Relaxed structures from a DFT study of these cases:
- a single Ir adatom on Si(100)-(2×1), with one H on each dimer atom
- a 2-atom Ir cluster on Si(100)-(2×1), with one H on each dimer atom
- a 3-atom Ir cluster on Si(100)-(2×1), with one H on each dimer atom

They can include metastable forms and reference structures, such as a clean host or a free molecule. Learned potentials proposed many of the starting structures, and made any amorphous part.

A slab (H24IrSi56, net moment 1 μB), relaxed in r2SCAN+rVV10 with the first 32 atoms held:
81
Lattice="10.8715 0 0 0 10.8715 0 0 0 28.8" pbc="T T F"
H 0.804 0.807 2.006
H 6.238 0.805 2
H 1.911 1.913 2.006
H 7.349 1.916 2
H 3.522 3.525 2.006
H 8.956 3.523 2
H 4.629 4.631 2.006
H 10.066 4.633 2
H 0.802 6.241 2
H 6.24 6.243 2.006
H 7.347 7.349 2.006
H 1.913 7.351 2
H 3.52 8.959 2
H 8.958 8.961 2.006
H 4.631 10.069 2
H 10.064 10.067 2.006
Si -0.001 0.001 2.928
Si 5.434 0.001 2.928
Si 2.716 2.719 2.928
Si 8.152 2.719 2.928
Si -0.001 5.437 2.928
Si 5.434 5.437 2.928
Si 2.716 8.155 2.928
Si 8.152 8.155 2.928
Si 4.076 1.36 4.287
Si 9.511 1.36 4.287
Si 1.358 4.078 4.287
Si 6.793 4.078 4.287
Si 4.076 6.796 4.287
Si 9.511 6.796 4.287
Si 1.358 9.514 4.287
Si 6.793 9.514 4.287
Si 10.861 2.735 5.638
Si 8.187 5.41 5.642
Si 2.693 5.461 5.628
Si 5.419 8.164 5.638
Si 2.744 10.838 5.642
Si 8.115 0.038 5.65
Si 5.443 2.711 5.651
Si 10.869 8.157 5.658
Si 1.359 1.346 6.912
Si 4.06 4.093 6.936
Si 6.807 6.794 6.912
Si 9.491 9.534 6.94
Si 1.358 6.793 7.042
Si 6.776 1.376 7.096
Si 9.52 4.051 7.082
Si 4.1 9.503 7.082
Si 10.837 0.047 8.243
Si 2.716 2.692 8.227
Si 5.46 5.437 8.228
Si 8.105 8.189 8.242
Si 5.422 0.005 8.496
Si 8.147 2.73 8.497
Si 10.739 5.518 8.46
Si 2.638 8.282 8.464
Ir 1.951 6.197 9.408
Si 9.563 1.308 9.749
Si 3.978 1.423 9.726
Si 6.729 4.175 9.727
Si 9.356 6.913 9.747
Si 6.846 9.464 9.749
Si 1.241 9.667 9.748
Si 1.468 3.922 9.766
Si 4.231 6.688 9.766
Si 4.928 3.223 10.894
Si 10.346 8.678 10.949
Si 2.174 0.559 10.983
Si 0.448 2.241 11.008
Si 7.592 5.98 10.982
Si 5.913 7.708 11.007
Si 8.643 10.384 10.957
Si 3.251 4.911 11.075
H 5.279 2.872 12.305
H 10.728 8.296 12.34
H 8.257 10.77 12.347
H 2.563 0.161 12.368
H 0.056 2.624 12.395
H 7.991 5.591 12.368
H 5.529 8.099 12.394
H 2.954 5.204 12.505

A slab (H24IrSi56, net moment 1 μB), relaxed in r2SCAN+rVV10 with the first 32 atoms held:
81
Lattice="10.8715 0 0 0 10.8715 0 0 0 28.8" pbc="T T F"
H 0.804 0.807 2.006
H 6.238 0.805 2
H 1.911 1.913 2.006
H 7.349 1.916 2
H 3.522 3.525 2.006
H 8.956 3.523 2
H 4.629 4.631 2.006
H 10.066 4.633 2
H 0.802 6.241 2
H 6.24 6.243 2.006
H 7.347 7.349 2.006
H 1.913 7.351 2
H 3.52 8.959 2
H 8.958 8.961 2.006
H 4.631 10.069 2
H 10.064 10.067 2.006
Si -0.001 0.001 2.928
Si 5.434 0.001 2.928
Si 2.716 2.719 2.928
Si 8.152 2.719 2.928
Si -0.001 5.437 2.928
Si 5.434 5.437 2.928
Si 2.716 8.155 2.928
Si 8.152 8.155 2.928
Si 4.076 1.36 4.287
Si 9.511 1.36 4.287
Si 1.358 4.078 4.287
Si 6.793 4.078 4.287
Si 4.076 6.796 4.287
Si 9.511 6.796 4.287
Si 1.358 9.514 4.287
Si 6.793 9.514 4.287
Si 8.127 0.013 5.638
Si 5.461 2.7 5.647
Si 10.858 2.744 5.638
Si 8.172 5.41 5.647
Si 2.697 5.463 5.647
Si 0.011 8.13 5.638
Si 5.408 8.175 5.647
Si 2.742 10.861 5.638
Si 1.377 1.38 6.924
Si 4.084 4.087 6.944
Si 6.785 6.787 6.944
Si 9.492 9.494 6.925
Si 6.783 1.338 7.068
Si 9.533 4.088 7.069
Si 1.336 6.786 7.068
Si 4.086 9.536 7.069
Si 10.87 0.001 8.189
Si 2.735 2.737 8.267
Si 5.434 5.437 8.281
Si 8.134 8.136 8.267
Si 8.197 2.675 8.403
Si 2.672 8.199 8.402
Si 5.435 0.001 8.497
Si 10.87 5.437 8.497
Si 9.609 1.263 9.672
Si 1.26 9.612 9.672
Si 4.025 1.455 9.75
Si 1.452 4.027 9.75
Si 9.417 6.847 9.751
Si 6.845 9.419 9.751
Si 7.203 3.668 10.264
Si 3.666 7.205 10.263
Ir 5.436 5.438 10.521
Si 2.207 0.506 10.922
Si 0.503 2.21 10.922
Si 10.366 8.664 10.922
Si 8.662 10.368 10.922
Si 5.144 3.065 11.071
Si 3.063 5.147 11.071
Si 7.809 5.726 11.072
Si 5.723 7.811 11.072
H 2.559 0.099 12.314
H 0.097 2.561 12.314
H 10.773 8.313 12.314
H 8.311 10.775 12.315
H 5.052 2.73 12.52
H 2.728 5.055 12.52
H 8.144 5.818 12.521
H 5.814 8.147 12.521

A slab (H24IrSi56, net moment 1 μB), relaxed in PBEsol with the first 32 atoms held:
81
Lattice="10.8715 0 0 0 10.8715 0 0 0 28.8" pbc="T T F"
H 0.804 0.807 2.006
H 6.238 0.805 2
H 1.911 1.913 2.006
H 7.349 1.916 2
H 3.522 3.525 2.006
H 8.956 3.523 2
H 4.629 4.631 2.006
H 10.066 4.633 2
H 0.802 6.241 2
H 6.24 6.243 2.006
H 7.347 7.349 2.006
H 1.913 7.351 2
H 3.52 8.959 2
H 8.958 8.961 2.006
H 4.631 10.069 2
H 10.064 10.067 2.006
Si -0.001 0.001 2.928
Si 5.434 0.001 2.928
Si 2.716 2.719 2.928
Si 8.152 2.719 2.928
Si -0.001 5.437 2.928
Si 5.434 5.437 2.928
Si 2.716 8.155 2.928
Si 8.152 8.155 2.928
Si 4.076 1.36 4.287
Si 9.511 1.36 4.287
Si 1.358 4.078 4.287
Si 6.793 4.078 4.287
Si 4.076 6.796 4.287
Si 9.511 6.796 4.287
Si 1.358 9.514 4.287
Si 6.793 9.514 4.287
Si 8.127 0.014 5.635
Si 5.462 2.698 5.644
Si 10.857 2.744 5.634
Si 8.173 5.41 5.644
Si 2.696 5.464 5.644
Si 0.012 8.13 5.634
Si 5.407 8.176 5.644
Si 2.742 10.86 5.635
Si 1.376 1.379 6.917
Si 4.085 4.087 6.936
Si 6.784 6.787 6.936
Si 9.493 9.495 6.918
Si 6.78 1.334 7.061
Si 9.537 4.091 7.061
Si 1.332 6.783 7.061
Si 4.089 9.54 7.061
Si 10.87 0.001 8.183
Si 2.734 2.736 8.255
Si 5.434 5.437 8.273
Si 8.135 8.137 8.255
Si 8.192 2.68 8.383
Si 2.677 8.194 8.383
Si 5.434 0.001 8.492
Si 10.87 5.437 8.492
Si 9.601 1.27 9.657
Si 4.023 1.456 9.737
Si 1.454 4.025 9.737
Si 9.415 6.848 9.738
Si 6.846 9.418 9.738
Si 1.268 9.604 9.657
Si 7.198 3.673 10.244
Si 3.671 7.2 10.244
Ir 5.435 5.437 10.516
Si 2.202 0.507 10.898
Si 0.505 2.205 10.898
Si 10.364 8.669 10.898
Si 8.667 10.367 10.898
Si 5.129 3.074 11.054
Si 3.072 5.131 11.054
Si 7.798 5.742 11.054
Si 5.739 7.8 11.054
H 2.551 0.109 12.306
H 0.107 2.554 12.306
H 10.762 8.32 12.306
H 8.318 10.765 12.306
H 5.057 2.722 12.514
H 2.72 5.061 12.514
H 8.15 5.813 12.514
H 5.81 8.153 12.514

A slab (H24IrSi56, net moment 1 μB), relaxed in rev-vdW-DF2 with the first 32 atoms held:
81
Lattice="10.8715 0 0 0 10.8715 0 0 0 28.8" pbc="T T F"
H 0.804 0.807 2.006
H 6.238 0.805 2
H 1.911 1.913 2.006
H 7.349 1.916 2
H 3.522 3.525 2.006
H 8.956 3.523 2
H 4.629 4.631 2.006
H 10.066 4.633 2
H 0.802 6.241 2
H 6.24 6.243 2.006
H 7.347 7.349 2.006
H 1.913 7.351 2
H 3.52 8.959 2
H 8.958 8.961 2.006
H 4.631 10.069 2
H 10.064 10.067 2.006
Si -0.001 0.001 2.928
Si 5.434 0.001 2.928
Si 2.716 2.719 2.928
Si 8.152 2.719 2.928
Si -0.001 5.437 2.928
Si 5.434 5.437 2.928
Si 2.716 8.155 2.928
Si 8.152 8.155 2.928
Si 4.076 1.36 4.287
Si 9.511 1.36 4.287
Si 1.358 4.078 4.287
Si 6.793 4.078 4.287
Si 4.076 6.796 4.287
Si 9.511 6.796 4.287
Si 1.358 9.514 4.287
Si 6.793 9.514 4.287
Si 8.128 0.013 5.648
Si 10.858 2.744 5.648
Si 0.01 8.13 5.648
Si 2.742 10.861 5.648
Si 5.459 2.702 5.658
Si 8.17 5.412 5.658
Si 2.7 5.461 5.658
Si 5.41 8.172 5.658
Si 1.378 1.381 6.944
Si 9.491 9.493 6.944
Si 4.088 4.09 6.97
Si 6.781 6.784 6.97
Si 6.781 1.337 7.083
Si 9.534 4.091 7.083
Si 1.335 6.783 7.082
Si 4.088 9.536 7.083
Si 10.87 0.001 8.215
Si 2.736 2.738 8.297
Si 5.434 5.437 8.33
Si 8.133 8.135 8.297
Si 8.19 2.682 8.42
Si 2.679 8.192 8.419
Si 5.434 0.001 8.522
Si 10.87 5.437 8.522
Si 9.604 1.268 9.7
Si 1.265 9.606 9.7
Si 4.025 1.452 9.786
Si 1.449 4.028 9.786
Si 9.42 6.846 9.786
Si 6.843 9.422 9.786
Si 7.225 3.646 10.323
Si 3.644 7.227 10.322
Ir 5.435 5.437 10.584
Si 2.207 0.5 10.964
Si 0.498 2.21 10.964
Si 10.371 8.664 10.964
Si 8.662 10.374 10.964
Si 5.151 3.05 11.122
Si 3.048 5.153 11.122
Si 7.822 5.72 11.122
Si 5.717 7.824 11.122
H 2.563 0.088 12.365
H 0.085 2.566 12.365
H 10.784 8.308 12.365
H 8.306 10.786 12.365
H 5.067 2.692 12.578
H 2.689 5.07 12.578
H 8.18 5.804 12.578
H 5.801 8.182 12.578

A slab (H24Ir2Si56), relaxed in r2SCAN+rVV10 with the first 32 atoms held:
82
Lattice="10.8715 0 0 0 10.8715 0 0 0 28.8" pbc="T T F"
H 0.804 0.807 2.006
H 6.238 0.805 2
H 1.911 1.913 2.006
H 7.349 1.916 2
H 3.522 3.525 2.006
H 8.956 3.523 2
H 4.629 4.631 2.006
H 10.066 4.633 2
H 0.802 6.241 2
H 6.24 6.243 2.006
H 7.347 7.349 2.006
H 1.913 7.351 2
H 3.52 8.959 2
H 8.958 8.961 2.006
H 4.631 10.069 2
H 10.064 10.067 2.006
Si -0.001 0.001 2.928
Si 5.434 0.001 2.928
Si 2.716 2.719 2.928
Si 8.152 2.719 2.928
Si -0.001 5.437 2.928
Si 5.434 5.437 2.928
Si 2.716 8.155 2.928
Si 8.152 8.155 2.928
Si 4.076 1.36 4.287
Si 9.511 1.36 4.287
Si 1.358 4.078 4.287
Si 6.793 4.078 4.287
Si 4.076 6.796 4.287
Si 9.511 6.796 4.287
Si 1.358 9.514 4.287
Si 6.793 9.514 4.287
Si 10.855 2.711 5.63
Si 2.727 5.449 5.634
Si 8.145 5.427 5.643
Si 0.007 8.167 5.638
Si 2.752 10.828 5.64
Si 8.125 0.032 5.66
Si 5.456 2.704 5.671
Si 5.406 8.181 5.654
Si 1.344 1.298 6.903
Si 9.471 4.033 7.008
Si 4.059 4.063 6.974
Si 6.757 6.794 6.952
Si 1.429 6.863 6.994
Si 9.499 9.529 6.958
Si 6.806 1.375 7.119
Si 4.088 9.522 7.109
Si 2.699 2.61 8.235
Si 0.032 5.438 8.193
Si 10.861 0.008 8.295
Si 5.396 5.456 8.313
Si 8.081 8.201 8.269
Si 5.439 0.018 8.523
Si 8.18 2.732 8.536
Si 2.722 8.176 8.523
Si 1.515 4.165 9.458
Si 9.576 6.849 9.466
Si 3.997 1.431 9.782
Si 9.68 1.371 9.805
Si 6.751 4.192 9.778
Si 4.133 6.77 9.83
Si 6.878 9.498 9.802
Si 1.277 9.584 9.789
Si 7.748 6.049 10.84
Si 3.132 4.93 10.881
Si 10.314 8.597 10.887
Si 2.208 0.527 11.031
Si 4.885 3.281 10.973
Si 5.968 7.693 11.009
Si 8.71 10.412 10.975
Si 0.477 2.212 11.339
Ir 0.844 4.573 11.665
Ir 9.924 6.365 11.718
H 2.677 0.062 12.373
H 5.235 2.901 12.374
H 9.955 4.719 12.354
H 5.656 8.028 12.43
H 8.342 10.747 12.383
H 0.66 6.191 12.537
H 1.806 3.776 12.627
H 10.769 1.763 12.65

A slab (H24Ir2Si56), relaxed in r2SCAN+rVV10 with the first 32 atoms held:
82
Lattice="10.8715 0 0 0 10.8715 0 0 0 28.8" pbc="T T F"
H 0.804 0.807 2.006
H 6.238 0.805 2
H 1.911 1.913 2.006
H 7.349 1.916 2
H 3.522 3.525 2.006
H 8.956 3.523 2
H 4.629 4.631 2.006
H 10.066 4.633 2
H 0.802 6.241 2
H 6.24 6.243 2.006
H 7.347 7.349 2.006
H 1.913 7.351 2
H 3.52 8.959 2
H 8.958 8.961 2.006
H 4.631 10.069 2
H 10.064 10.067 2.006
Si -0.001 0.001 2.928
Si 5.434 0.001 2.928
Si 2.716 2.719 2.928
Si 8.152 2.719 2.928
Si -0.001 5.437 2.928
Si 5.434 5.437 2.928
Si 2.716 8.155 2.928
Si 8.152 8.155 2.928
Si 4.076 1.36 4.287
Si 9.511 1.36 4.287
Si 1.358 4.078 4.287
Si 6.793 4.078 4.287
Si 4.076 6.796 4.287
Si 9.511 6.796 4.287
Si 1.358 9.514 4.287
Si 6.793 9.514 4.287
Si 8.165 0.013 5.637
Si 5.446 2.732 5.637
Si 2.686 5.476 5.647
Si 0.037 8.125 5.647
Si 5.425 8.142 5.632
Si 2.704 10.864 5.632
Si 10.839 2.741 5.661
Si 8.174 5.406 5.661
Si 4.087 4.136 6.938
Si 9.569 9.525 6.938
Si 1.355 1.378 6.962
Si 6.836 1.403 7.004
Si 6.811 6.793 6.962
Si 4.011 9.449 6.982
Si 9.489 4.056 7.12
Si 1.348 6.787 7.111
Si 2.693 2.814 8.245
Si 8.247 8.131 8.244
Si 5.417 10.855 8.172
Si 0.025 0.003 8.318
Si 5.436 5.463 8.318
Si 8.127 2.693 8.549
Si 10.852 5.418 8.508
Si 2.712 8.151 8.511
Si 4.01 1.323 9.448
Si 6.757 9.45 9.448
Si 9.536 1.22 9.817
Si 1.389 3.998 9.78
Si 6.653 4.103 9.817
Si 4.131 6.757 9.819
Si 9.431 6.827 9.78
Si 1.318 9.569 9.819
Si 2.339 0.549 10.88
Si 5.983 7.778 10.879
Si 0.526 2.148 10.987
Si 4.792 3.151 10.965
Si 3.178 4.934 11.001
Si 7.581 5.964 10.987
Si 10.366 8.616 11.001
Si 8.584 10.23 10.964
H 6.286 0.853 11.346
Ir 4.558 0.951 11.745
Ir 6.383 9.996 11.745
H 0.214 2.531 12.396
H 2.788 5.284 12.398
H 7.964 5.652 12.396
H 10.716 8.227 12.398
H 4.807 10.245 12.603
H 3.473 1.66 12.701
H 7.093 8.912 12.702

A slab (H24Ir2Si56), relaxed in r2SCAN+rVV10 with the first 32 atoms held:
82
Lattice="10.8715 0 0 0 10.8715 0 0 0 28.8" pbc="T T F"
H 0.804 0.807 2.006
H 6.238 0.805 2
H 1.911 1.913 2.006
H 7.349 1.916 2
H 3.522 3.525 2.006
H 8.956 3.523 2
H 4.629 4.631 2.006
H 10.066 4.633 2
H 0.802 6.241 2
H 6.24 6.243 2.006
H 7.347 7.349 2.006
H 1.913 7.351 2
H 3.52 8.959 2
H 8.958 8.961 2.006
H 4.631 10.069 2
H 10.064 10.067 2.006
Si -0.001 0.001 2.928
Si 5.434 0.001 2.928
Si 2.716 2.719 2.928
Si 8.152 2.719 2.928
Si -0.001 5.437 2.928
Si 5.434 5.437 2.928
Si 2.716 8.155 2.928
Si 8.152 8.155 2.928
Si 4.076 1.36 4.287
Si 9.511 1.36 4.287
Si 1.358 4.078 4.287
Si 6.793 4.078 4.287
Si 4.076 6.796 4.287
Si 9.511 6.796 4.287
Si 1.358 9.514 4.287
Si 6.793 9.514 4.287
Si 0.013 2.729 5.633
Si 5.42 2.709 5.634
Si 8.162 5.451 5.634
Si 8.143 10.858 5.634
Si 2.683 5.462 5.654
Si 0.024 8.121 5.654
Si 5.409 8.189 5.654
Si 2.751 10.848 5.654
Si 6.735 1.301 6.988
Si 1.388 1.357 6.953
Si 4.046 4.081 6.954
Si 9.57 4.136 6.988
Si 6.791 6.826 6.954
Si 9.514 9.484 6.954
Si 1.349 6.788 7.114
Si 4.083 9.521 7.114
Si 8.152 2.719 8.153
Si 5.376 5.496 8.249
Si 0.059 10.814 8.249
Si 2.717 2.719 8.322
Si 8.152 8.155 8.322
Si 5.445 0.011 8.533
Si 10.86 5.426 8.533
Si 2.716 8.155 8.498
Si 9.514 1.354 9.441
Si 6.789 4.082 9.442
Si 4.048 1.46 9.824
Si 1.385 3.977 9.824
Si 4.127 6.744 9.775
Si 9.411 6.824 9.824
Si 6.893 9.486 9.824
Si 1.306 9.565 9.775
Si 0.397 2.106 10.902
Si 5.037 3.331 10.902
Si 7.54 5.835 10.902
Si 8.764 10.475 10.902
Si 2.202 0.514 10.988
Si 3.231 4.923 10.988
Si 5.947 7.639 10.988
Si 10.357 8.67 10.988
Ir 9.053 1.819 11.729
Ir 7.252 3.62 11.729
H 7.319 1.885 12.241
H 8.988 3.554 12.237
H 2.526 0.135 12.394
H 2.907 5.302 12.394
H 5.568 7.963 12.395
H 10.736 8.346 12.394
H 9.917 0.953 12.776
H 6.389 4.485 12.777

A slab (H24Ir2Si56), relaxed in PBEsol with the first 32 atoms held:
82
Lattice="10.8715 0 0 0 10.8715 0 0 0 28.8" pbc="T T F"
H 0.804 0.807 2.006
H 6.238 0.805 2
H 1.911 1.913 2.006
H 7.349 1.916 2
H 3.522 3.525 2.006
H 8.956 3.523 2
H 4.629 4.631 2.006
H 10.066 4.633 2
H 0.802 6.241 2
H 6.24 6.243 2.006
H 7.347 7.349 2.006
H 1.913 7.351 2
H 3.52 8.959 2
H 8.958 8.961 2.006
H 4.631 10.069 2
H 10.064 10.067 2.006
Si -0.001 0.001 2.928
Si 5.434 0.001 2.928
Si 2.716 2.719 2.928
Si 8.152 2.719 2.928
Si -0.001 5.437 2.928
Si 5.434 5.437 2.928
Si 2.716 8.155 2.928
Si 8.152 8.155 2.928
Si 4.076 1.36 4.287
Si 9.511 1.36 4.287
Si 1.358 4.078 4.287
Si 6.793 4.078 4.287
Si 4.076 6.796 4.287
Si 9.511 6.796 4.287
Si 1.358 9.514 4.287
Si 6.793 9.514 4.287
Si 8.167 0.011 5.633
Si 5.444 2.734 5.633
Si 2.684 5.479 5.643
Si 0.04 8.123 5.643
Si 5.428 8.139 5.629
Si 2.701 10.866 5.629
Si 10.838 2.742 5.658
Si 8.175 5.405 5.658
Si 4.092 4.145 6.931
Si 9.579 9.53 6.931
Si 1.359 1.383 6.96
Si 6.844 1.411 6.991
Si 6.816 6.797 6.96
Si 4.002 9.44 6.969
Si 9.488 4.055 7.113
Si 1.347 6.786 7.107
Si 5.416 10.854 8.134
Si 2.694 2.827 8.234
Si 8.26 8.131 8.234
Si 0.029 0.008 8.316
Si 5.441 5.468 8.316
Si 8.128 2.695 8.541
Si 10.85 5.417 8.496
Si 2.709 8.148 8.506
Si 4.007 1.312 9.411
Si 6.747 9.447 9.41
Si 9.528 1.215 9.807
Si 1.382 3.997 9.768
Si 6.647 4.095 9.807
Si 4.129 6.754 9.81
Si 9.43 6.82 9.768
Si 1.315 9.567 9.811
Si 2.331 0.556 10.857
Si 4.778 3.14 10.935
Si 5.989 7.771 10.856
Si 8.573 10.217 10.934
Si 0.522 2.141 10.963
Si 3.18 4.924 10.978
Si 7.573 5.961 10.963
Si 10.356 8.618 10.977
H 6.294 0.864 11.337
Ir 4.554 0.939 11.702
Ir 6.37 9.992 11.702
H 0.215 2.527 12.385
H 2.8 5.271 12.391
H 7.959 5.654 12.385
H 10.703 8.239 12.391
H 3.458 1.663 12.649
H 7.098 8.9 12.649
H 4.795 10.23 12.557

A slab (H24Ir2Si56), relaxed in rev-vdW-DF2 with the first 32 atoms held:
82
Lattice="10.8715 0 0 0 10.8715 0 0 0 28.8" pbc="T T F"
H 0.804 0.807 2.006
H 6.238 0.805 2
H 1.911 1.913 2.006
H 7.349 1.916 2
H 3.522 3.525 2.006
H 8.956 3.523 2
H 4.629 4.631 2.006
H 10.066 4.633 2
H 0.802 6.241 2
H 6.24 6.243 2.006
H 7.347 7.349 2.006
H 1.913 7.351 2
H 3.52 8.959 2
H 8.958 8.961 2.006
H 4.631 10.069 2
H 10.064 10.067 2.006
Si -0.001 0.001 2.928
Si 5.434 0.001 2.928
Si 2.716 2.719 2.928
Si 8.152 2.719 2.928
Si -0.001 5.437 2.928
Si 5.434 5.437 2.928
Si 2.716 8.155 2.928
Si 8.152 8.155 2.928
Si 4.076 1.36 4.287
Si 9.511 1.36 4.287
Si 1.358 4.078 4.287
Si 6.793 4.078 4.287
Si 4.076 6.796 4.287
Si 9.511 6.796 4.287
Si 1.358 9.514 4.287
Si 6.793 9.514 4.287
Si 8.165 0.012 5.647
Si 5.446 2.732 5.647
Si 5.426 8.141 5.642
Si 2.703 10.865 5.642
Si 10.84 2.74 5.671
Si 8.173 5.407 5.671
Si 2.688 5.475 5.656
Si 0.037 8.126 5.656
Si 1.358 1.379 6.984
Si 6.835 1.401 7.022
Si 4.089 4.138 6.957
Si 6.812 6.796 6.984
Si 4.014 9.452 6.999
Si 9.571 9.527 6.958
Si 9.486 4.053 7.135
Si 1.349 6.787 7.126
Si 5.417 10.855 8.205
Si 0.026 0.004 8.349
Si 2.693 2.82 8.273
Si 5.438 5.464 8.349
Si 8.252 8.13 8.274
Si 10.85 5.416 8.525
Si 2.713 8.151 8.532
Si 8.125 2.691 8.573
Si 4.006 1.323 9.486
Si 6.757 9.445 9.487
Si 1.383 4.001 9.814
Si 9.434 6.82 9.814
Si 9.529 1.217 9.854
Si 6.65 4.095 9.853
Si 4.128 6.76 9.853
Si 1.321 9.565 9.853
Si 2.329 0.551 10.926
Si 5.986 7.766 10.928
Si 0.514 2.154 11.032
Si 4.787 3.16 11.02
Si 3.167 4.944 11.044
Si 7.588 5.95 11.032
Si 10.377 8.604 11.044
Si 8.593 10.225 11.02
H 6.29 0.846 11.379
Ir 4.55 0.952 11.804
Ir 6.388 9.987 11.807
H 0.193 2.549 12.447
H 2.77 5.302 12.449
H 7.983 5.63 12.446
H 10.735 8.208 12.449
H 4.785 10.232 12.648
H 3.456 1.676 12.761
H 7.109 8.889 12.763

A slab (H24Ir3Si56), relaxed in r2SCAN+rVV10 with the first 32 atoms held:
83
Lattice="10.8715 0 0 0 10.8715 0 0 0 28.8" pbc="T T F"
H 0.804 0.807 2.006
H 6.238 0.805 2
H 1.911 1.913 2.006
H 7.349 1.916 2
H 3.522 3.525 2.006
H 8.956 3.523 2
H 4.629 4.631 2.006
H 10.066 4.633 2
H 0.802 6.241 2
H 6.24 6.243 2.006
H 7.347 7.349 2.006
H 1.913 7.351 2
H 3.52 8.959 2
H 8.958 8.961 2.006
H 4.631 10.069 2
H 10.064 10.067 2.006
Si -0.001 0.001 2.928
Si 5.434 0.001 2.928
Si 2.716 2.719 2.928
Si 8.152 2.719 2.928
Si -0.001 5.437 2.928
Si 5.434 5.437 2.928
Si 2.716 8.155 2.928
Si 8.152 8.155 2.928
Si 4.076 1.36 4.287
Si 9.511 1.36 4.287
Si 1.358 4.078 4.287
Si 6.793 4.078 4.287
Si 4.076 6.796 4.287
Si 9.511 6.796 4.287
Si 1.358 9.514 4.287
Si 6.793 9.514 4.287
Si 5.46 2.712 5.635
Si 10.861 2.7 5.64
Si 2.732 5.449 5.644
Si 8.141 5.438 5.627
Si 0.003 8.165 5.634
Si 2.724 10.848 5.639
Si 8.128 0.013 5.668
Si 5.417 8.183 5.667
Si 1.333 1.296 6.972
Si 9.435 4.017 6.971
Si 4.141 4.104 6.967
Si 6.802 6.811 6.978
Si 1.421 6.874 6.992
Si 9.493 9.494 6.987
Si 6.779 1.382 7.07
Si 4.055 9.534 7.082
Si 0.019 5.409 8.14
Si 2.828 2.613 8.19
Si 5.388 0.059 8.45
Si 5.479 5.476 8.35
Si 8.177 8.119 8.37
Si 10.83 10.826 8.355
Si 8.084 2.775 8.482
Si 2.679 8.218 8.509
Si 1.418 4.019 9.345
Si 9.552 1.392 9.723
Si 9.59 6.634 9.652
Si 4.103 6.78 9.75
Si 6.786 9.51 9.701
Si 3.993 1.442 9.822
Si 6.832 4.285 9.881
Si 1.152 9.475 9.891
Si 3.031 4.99 10.814
Si 0.452 2.44 10.85
Si 2.076 0.594 10.998
Si 4.856 3.353 10.987
Si 8.313 10.735 11.031
Ir 8.705 5.082 11.053
Ir 0.293 7.618 11.056
Si 5.681 7.961 11.077
Ir 0.671 4.816 11.503
Si 9.294 8.652 11.572
Si 7.616 6.872 11.944
H 7.617 0.429 12.226
H 5.008 8.683 12.202
H 10.047 4.745 12.325
H 0.849 6.321 12.297
H 2.452 0.332 12.419
H 5.113 2.987 12.413
H 1.335 4.135 12.748
H 7.447 6.751 13.43

A slab (H24Ir3Si56), relaxed in PBEsol with the first 32 atoms held:
83
Lattice="10.8715 0 0 0 10.8715 0 0 0 28.8" pbc="T T F"
H 0.804 0.807 2.006
H 6.238 0.805 2
H 1.911 1.913 2.006
H 7.349 1.916 2
H 3.522 3.525 2.006
H 8.956 3.523 2
H 4.629 4.631 2.006
H 10.066 4.633 2
H 0.802 6.241 2
H 6.24 6.243 2.006
H 7.347 7.349 2.006
H 1.913 7.351 2
H 3.52 8.959 2
H 8.958 8.961 2.006
H 4.631 10.069 2
H 10.064 10.067 2.006
Si -0.001 0.001 2.928
Si 5.434 0.001 2.928
Si 2.716 2.719 2.928
Si 8.152 2.719 2.928
Si -0.001 5.437 2.928
Si 5.434 5.437 2.928
Si 2.716 8.155 2.928
Si 8.152 8.155 2.928
Si 4.076 1.36 4.287
Si 9.511 1.36 4.287
Si 1.358 4.078 4.287
Si 6.793 4.078 4.287
Si 4.076 6.796 4.287
Si 9.511 6.796 4.287
Si 1.358 9.514 4.287
Si 6.793 9.514 4.287
Si 5.461 2.71 5.631
Si 10.863 2.697 5.636
Si 2.733 5.449 5.642
Si 8.137 5.442 5.622
Si 0 8.168 5.628
Si 2.726 10.847 5.634
Si 8.127 0.013 5.666
Si 5.417 8.185 5.667
Si 1.331 1.292 6.967
Si 9.419 4.005 6.953
Si 4.146 4.106 6.962
Si 6.805 6.814 6.98
Si 1.429 6.887 6.978
Si 9.491 9.494 6.985
Si 6.778 1.381 7.066
Si 4.054 9.534 7.076
Si 0.016 5.405 8.088
Si 2.842 2.599 8.173
Si 5.48 5.476 8.348
Si 5.385 0.059 8.442
Si 8.185 8.119 8.382
Si 10.83 10.826 8.35
Si 8.07 2.783 8.477
Si 2.671 8.229 8.504
Si 1.415 4.02 9.287
Si 9.612 6.61 9.63
Si 9.549 1.402 9.699
Si 4.096 6.786 9.729
Si 6.781 9.511 9.699
Si 3.994 1.439 9.818
Si 6.832 4.289 9.881
Si 1.145 9.474 9.888
Si 0.45 2.453 10.811
Si 3.017 4.994 10.773
Si 2.06 0.607 10.967
Si 4.839 3.367 10.958
Ir 8.736 5.041 11.016
Ir 0.323 7.587 11.02
Si 8.327 10.732 11.004
Si 5.692 7.933 11.054
Ir 0.662 4.821 11.443
Si 9.3 8.63 11.457
Si 7.644 6.847 11.866
H 5.039 8.63 12.221
H 7.673 0.389 12.253
H 10.053 4.721 12.3
H 0.856 6.314 12.272
H 2.428 0.359 12.407
H 5.081 3.011 12.401
H 1.353 4.116 12.675
H 7.514 6.773 13.373
